Relaxed point defects in BiSb3S6 (P21/m)

Each is one defect in a periodic cell, named by the atoms that it adds and removes. Nearby atoms may have rearranged, and its site needn't be the most stable one. Unless it was free, the lattice is the bulk crystal's, which may come from another functional.

One Bi vacancy (Bi5S36Sb18, charge -2, atomic moments summing to 0.7 μB), relaxed in r2SCAN+rVV10:
59
Lattice="0.0396 0 11.172 11.4095 0 0.103 0 11.6542 0" pbc="T T T"
Sb 1.598 6.795 0.313
Sb 1.678 2.924 0.354
Sb 1.686 10.691 0.369
S 7.279 10.501 0.522
S 7.284 3.052 0.556
S 7.082 6.784 0.733
S 10.789 2.907 1.441
S 10.792 10.675 1.435
S 10.818 6.805 1.547
Bi 5.884 4.745 1.888
Bi 5.886 8.842 1.89
S 2.286 0.975 2.106
S 2.314 4.825 2.104
S 2.328 8.779 2.105
S 7.966 0.992 3.494
S 8.075 4.82 3.525
S 8.078 8.784 3.509
Sb 0.275 0.994 3.644
Sb 0.3 4.9 3.632
Sb 0.318 8.74 3.632
S 5.143 2.949 4.349
S 5.161 6.798 4.259
S 5.14 10.687 4.332
S 1.394 2.915 4.878
S 1.434 6.811 4.861
S 1.404 10.733 4.881
Sb 7.478 2.842 5.15
Sb 7.464 10.77 5.137
Sb 7.434 6.803 5.177
Sb 4.035 0.988 6.11
Sb 4.094 4.797 6.091
Sb 4.054 8.828 6.075
S 10.078 0.946 6.421
S 10.062 4.819 6.384
S 10.071 8.725 6.375
S 6.322 0.971 7.05
S 6.337 4.899 7.078
S 6.3 8.712 7.079
Sb 11.208 2.908 7.604
Sb 11.21 10.636 7.601
Sb 11.087 6.775 7.708
S 3.396 2.932 7.762
S 3.341 6.802 7.762
S 3.382 10.707 7.766
S 9.148 2.919 9.121
S 9.01 6.793 9.121
S 9.151 10.665 9.116
Bi 5.527 6.81 9.259
Bi 5.647 10.706 9.411
Bi 5.683 2.901 9.47
S 0.598 0.973 9.789
S 0.573 4.881 9.81
S 0.579 8.703 9.788
S 4.278 4.83 10.606
S 4.27 8.785 10.592
S 4.417 0.98 10.688
Sb 9.744 0.958 10.91
Sb 9.612 4.765 10.917
Sb 9.631 8.804 10.901
